Relaxed surfaces of MgSbCs (P4/nmm)

Miller indices refer to the conventional cell with roughly a = 4.9 Å, c = 9.0 Å. A slab's termination, or an adsorbate's site, needn't be the most stable one. Unless it was free, the lattice is the bulk crystal's, which may come from another functional.

A (001) slab (4 Cs, 4 Mg and 4 Sb atoms), relaxed in r2SCAN+rVV10:
12
Lattice="4.909 0 0 0 4.909 0 0 0 31.6564" pbc="T T F"
Cs 3.682 3.682 8.204
Sb 1.227 1.227 9.796
Mg 3.682 1.227 11.389
Mg 1.227 3.682 11.389
Sb 3.682 3.682 12.978
Cs 1.227 1.227 14.577
Cs 3.682 3.682 17.08
Sb 1.227 1.227 18.678
Mg 3.682 1.227 20.268
Mg 1.227 3.682 20.268
Sb 3.682 3.682 21.86
Cs 1.227 1.227 23.453

A (101) slab (8 Cs, 8 Mg and 8 Sb atoms), relaxed in r2SCAN+rVV10:
24
Lattice="4.909 0 0 0 10.1522 0 0 0 32.6264" pbc="T T F"
Cs 3.682 1.036 8.092
Mg 3.682 7.151 9.117
Sb 1.227 8.56 9.426
Sb 3.682 4.533 10.139
Mg 1.227 5.92 10.885
Cs 1.227 2 11.562
Cs 3.682 8.797 12.528
Mg 3.682 4.798 13.063
Sb 1.227 6.191 13.834
Sb 3.682 2.226 14.474
Mg 1.227 3.625 15.234
Cs 1.227 9.801 15.874
Cs 3.682 6.414 16.752
Mg 3.682 2.438 17.393
Sb 1.227 3.837 18.152
Sb 3.682 10.023 18.792
Mg 1.227 1.264 19.563
Cs 1.227 7.418 20.099
Cs 3.682 4.063 21.064
Mg 3.682 0.143 21.742
Sb 1.227 1.529 22.487
Sb 3.682 7.655 23.2
Mg 1.227 9.064 23.51
Cs 1.227 5.026 24.534

A (111) slab (10 Cs, 10 Mg and 10 Sb atoms), relaxed in r2SCAN+rVV10:
30
Lattice="6.9423 0 0 3.4712 9.5403 0 0 0 31.3869" pbc="T T F"
Cs 3.471 2.363 8.035
Sb 6.942 1.001 8.35
Cs 6.942 4.806 9.464
Mg 4.971 8.587 9.532
Mg 8.914 8.587 9.532
Sb 3.471 6.234 10.239
Sb 6.942 9.165 11.458
Cs 6.942 1.252 12.226
Mg 5.193 7.025 12.486
Mg 8.692 7.025 12.486
Cs 3.471 3.432 12.793
Sb 6.942 4.941 13.483
Sb 3.471 7.879 14.701
Cs 6.942 9.345 15.233
Mg 5.202 5.751 15.693
Mg 8.682 5.751 15.693
Cs 6.942 2.158 16.154
Sb 3.471 3.624 16.686
Sb 6.942 6.562 17.904
Cs 3.471 8.071 18.594
Mg 1.749 4.478 18.901
Mg 5.193 4.478 18.901
Cs 3.471 0.71 19.161
Sb 6.942 2.338 19.929
Sb 3.471 5.269 21.148
Mg 1.972 2.916 21.854
Mg 4.971 2.916 21.854
Cs 6.942 6.697 21.922
Sb 3.471 0.962 23.037
Cs 3.471 9.14 23.352

A (100) slab (6 Cs, 6 Mg and 6 Sb atoms), relaxed in r2SCAN+rVV10:
18
Lattice="4.909 0 0 0 8.8864 0 0 0 28.6524" pbc="T T F"
Cs 3.682 5.936 7.866
Sb 3.682 1.87 8.274
Mg 1.227 0.603 8.508
Sb 1.227 7.413 10.513
Mg 3.682 0.181 10.628
Cs 1.227 3.44 10.824
Cs 3.682 5.775 13.004
Mg 1.227 0.042 13.075
Sb 3.682 1.621 13.184
Sb 1.227 7.266 15.469
Cs 1.227 3.111 15.648
Mg 3.682 8.844 15.578
Cs 3.682 5.447 17.829
Mg 1.227 8.705 18.024
Sb 3.682 1.473 18.14
Mg 3.682 8.283 20.145
Sb 1.227 7.017 20.378
Cs 1.227 2.95 20.786

A (112) slab (10 Cs, 10 Mg and 10 Sb atoms), relaxed in r2SCAN+rVV10:
30
Lattice="6.9423 0 0 0 11.2767 0 0 0 28.52" pbc="T T F"
Cs 0 3.654 8.079
Sb 3.471 9.337 8.475
Cs 0 10.59 8.9
Mg 1.981 7.146 9.145
Mg 4.961 7.146 9.145
Sb 3.471 4.715 9.205
Cs 3.471 1.251 10.793
Sb 0 7.179 11.161
Mg 1.756 4.83 11.567
Mg 5.186 4.83 11.567
Sb 0 2.539 11.878
Cs 3.471 8.524 12.308
Cs 0 10.447 13.581
Sb 3.471 5.04 13.911
Mg 1.738 2.729 14.26
Mg 5.205 2.729 14.26
Sb 3.471 0.417 14.609
Cs 0 6.288 14.939
Cs 3.471 8.211 16.212
Sb 0 2.918 16.642
Mg 1.756 0.628 16.953
Mg 5.186 0.628 16.953
Sb 0 9.556 17.359
Cs 3.471 4.207 17.727
Sb 3.471 0.743 19.315
Mg 1.981 9.589 19.375
Mg 4.961 9.589 19.375
Cs 0 6.145 19.62
Sb 3.471 7.397 20.045
Cs 0 1.804 20.441

A (223) slab (14 Cs, 14 Mg and 14 Sb atoms), relaxed in r2SCAN+rVV10 with the first 16 atoms held:
42
Lattice="6.9423 0 0 3.4712 20.5989 0 0 0 26.7489" pbc="T T F"
Cs 3.471 13.455 11.759
Mg 5.207 17.089 11.877
Mg 8.678 17.089 11.877
Cs 6.942 0.124 11.995
Sb 6.942 14.837 12.569
Sb 6.942 8.164 12.682
Cs 3.471 2.278 13.257
Mg 1.736 5.912 13.374
Mg 5.207 5.912 13.374
Cs 3.471 9.547 13.492
Sb 6.942 3.66 14.067
Sb 3.471 17.587 14.18
Cs 6.942 11.701 14.754
Mg 5.207 15.335 14.872
Mg 8.678 15.335 14.872
Cs 6.942 18.969 14.99
Sb 6.942 0.526 8.159
Cs 3.471 1.928 8.162
Cs 6.942 15.399 8.623
Mg 4.969 19.037 9.108
Mg 8.916 19.037 9.108
Sb 3.471 16.637 9.572
Sb 3.471 9.864 9.664
Cs 6.942 4.042 10.045
Cs 6.942 11.211 10.01
Mg 1.962 7.787 10.627
Mg 4.98 7.787 10.627
Sb 3.471 5.383 11.055
Sb 6.942 19.336 11.105
Sb 3.471 13.088 15.644
Sb 3.471 6.442 15.694
Mg 1.962 4.038 16.122
Mg 4.98 4.038 16.122
Cs 6.942 0.614 16.739
Cs 6.942 7.783 16.704
Sb 3.471 1.961 17.085
Sb 6.942 15.787 17.177
Mg 5.445 13.386 17.641
Mg 8.44 13.386 17.641
Cs 3.471 17.025 18.126
Cs 3.471 9.897 18.587
Sb 6.942 11.299 18.59

A (203) slab (12 Cs, 12 Mg and 12 Sb atoms), relaxed in r2SCAN+rVV10 with the first 16 atoms held:
36
Lattice="4.909 0 0 0 23.0815 0 0 0 27.7198" pbc="T T F"
Cs 1.227 3.599 11.821
Mg 1.227 7.626 11.97
Mg 3.682 19.166 11.97
Cs 3.682 0.111 12.118
Sb 3.682 16.374 12.843
Sb 1.227 20.393 12.986
Cs 1.227 13.574 13.711
Mg 3.682 6.06 13.86
Mg 1.227 17.6 13.86
Cs 3.682 10.086 14.008
Sb 3.682 3.267 14.733
Sb 1.227 7.286 14.876
Cs 1.227 0.467 15.601
Mg 1.227 4.494 15.75
Mg 3.682 16.034 15.75
Cs 3.682 20.06 15.898
Cs 3.682 3.371 8.206
Mg 3.682 22.341 8.507
Sb 1.227 0.586 9.078
Sb 3.682 19.617 9.104
Cs 1.227 16.959 9.793
Cs 3.682 13.119 10.07
Mg 1.227 20.815 10.052
Mg 3.682 9.105 10.378
Sb 1.227 10.46 10.935
Sb 3.682 6.395 10.954
Sb 3.682 13.2 16.785
Sb 1.227 17.265 16.766
Mg 1.227 14.554 17.342
Cs 1.227 10.541 17.65
Mg 3.682 2.845 17.668
Cs 3.682 6.701 17.927
Sb 1.227 4.043 18.616
Sb 3.682 23.074 18.641
Mg 1.227 1.319 19.213
Cs 1.227 20.289 19.514

A (221) slab (14 Cs, 14 Mg and 14 Sb atoms), relaxed in r2SCAN+rVV10:
42
Lattice="6.9423 0 0 3.4712 18.1087 0 0 0 28.3038" pbc="T T F"
Cs 3.494 11.37 8.134
Sb 6.948 10.051 8.623
Mg 5.261 17.39 8.721
Cs 7.067 13.967 9.068
Sb 3.549 15.526 9.556
Mg 5.442 8.374 10.175
Mg 8.445 8.369 10.168
Sb 3.389 0.737 10.28
Cs 6.815 2.25 10.276
Cs 3.451 4.734 10.768
Sb 6.942 6.191 11.293
Mg 8.677 16.861 11.46
Mg 5.198 16.816 11.682
Sb 3.465 9.279 11.971
Cs 6.935 11.015 12.38
Cs 3.5 13.308 12.556
Sb 6.987 14.923 12.928
Mg 1.726 7.354 13.374
Mg 5.211 7.354 13.383
Sb 10.372 18.064 13.606
Cs 3.446 1.522 13.956
Cs 6.968 3.872 14.347
Sb 3.512 5.439 14.697
Mg 5.217 16.149 14.929
Mg 8.673 16.149 14.921
Sb 6.897 8.581 15.376
Cs 3.443 10.196 15.747
Cs 6.949 12.489 15.924
Sb 3.477 14.225 16.332
Mg 1.745 6.688 16.622
Mg 5.207 6.642 16.843
Sb 6.943 17.312 17.011
Cs 6.963 0.661 17.536
Cs 3.599 3.144 18.028
Sb 7.025 4.658 18.024
Mg 5.44 15.135 18.136
Mg 8.443 15.129 18.129
Sb 3.393 7.977 18.748
Cs 6.818 9.537 19.236
Mg 1.681 6.114 19.583
Sb 6.937 13.452 19.68
Cs 3.448 12.133 20.169

A (221) slab (20 Cs, 20 Mg and 20 Sb atoms), relaxed in r2SCAN+rVV10:
60
Lattice="6.9423 0 0 3.4712 18.1087 0 0 0 33.4139" pbc="T T F"
Cs 3.504 11.435 8.158
Sb 6.96 10.101 8.631
Mg 5.245 17.405 8.731
Cs 7.07 13.997 9.096
Sb 3.552 15.528 9.572
Mg 5.449 8.419 10.162
Mg 8.445 8.411 10.166
Sb 3.388 0.742 10.284
Cs 6.811 2.249 10.305
Cs 3.442 4.754 10.735
Sb 6.934 6.221 11.283
Mg 8.677 16.864 11.48
Mg 5.199 16.817 11.699
Sb 3.473 9.318 11.956
Cs 6.944 11.087 12.415
Cs 3.499 13.343 12.599
Sb 6.991 14.949 12.972
Mg 1.722 7.398 13.35
Mg 5.216 7.398 13.35
Sb 10.364 18.06 13.602
Cs 3.44 1.498 13.951
Cs 6.943 3.908 14.344
Sb 3.47 5.496 14.675
Mg 5.206 16.139 14.992
Mg 8.68 16.141 14.992
Sb 6.942 8.641 15.353
Cs 3.47 10.225 15.654
Cs 6.961 12.694 16.104
Sb 3.488 14.23 16.374
Mg 1.738 6.726 16.707
Mg 5.204 6.725 16.707
Sb 6.926 17.33 17.04
Cs 6.924 0.757 17.31
Cs 3.472 3.226 17.76
Sb 6.943 4.81 18.061
Mg 5.207 15.42 18.422
Mg 8.676 15.419 18.422
Sb 3.472 7.955 18.738
Cs 6.941 9.543 19.07
Cs 3.502 11.953 19.463
Sb 6.992 13.5 19.812
Mg 1.727 6.053 20.064
Mg 5.22 6.053 20.064
Sb 3.423 16.611 20.442
Cs 3.443 0.108 20.815
Cs 6.941 2.364 20.999
Sb 3.469 4.133 21.458
Mg 5.214 14.743 21.714
Mg 8.678 14.695 21.934
Sb 6.95 7.23 22.131
Cs 3.501 8.697 22.679
Cs 7.073 11.202 23.109
Sb 3.554 12.709 23.13
Mg 5.439 5.04 23.248
Mg 1.493 5.032 23.252
Sb 6.862 16.032 23.842
Cs 10.286 17.563 24.318
Mg 5.169 14.155 24.682
Sb 6.925 3.35 24.783
Cs 3.438 2.016 25.256
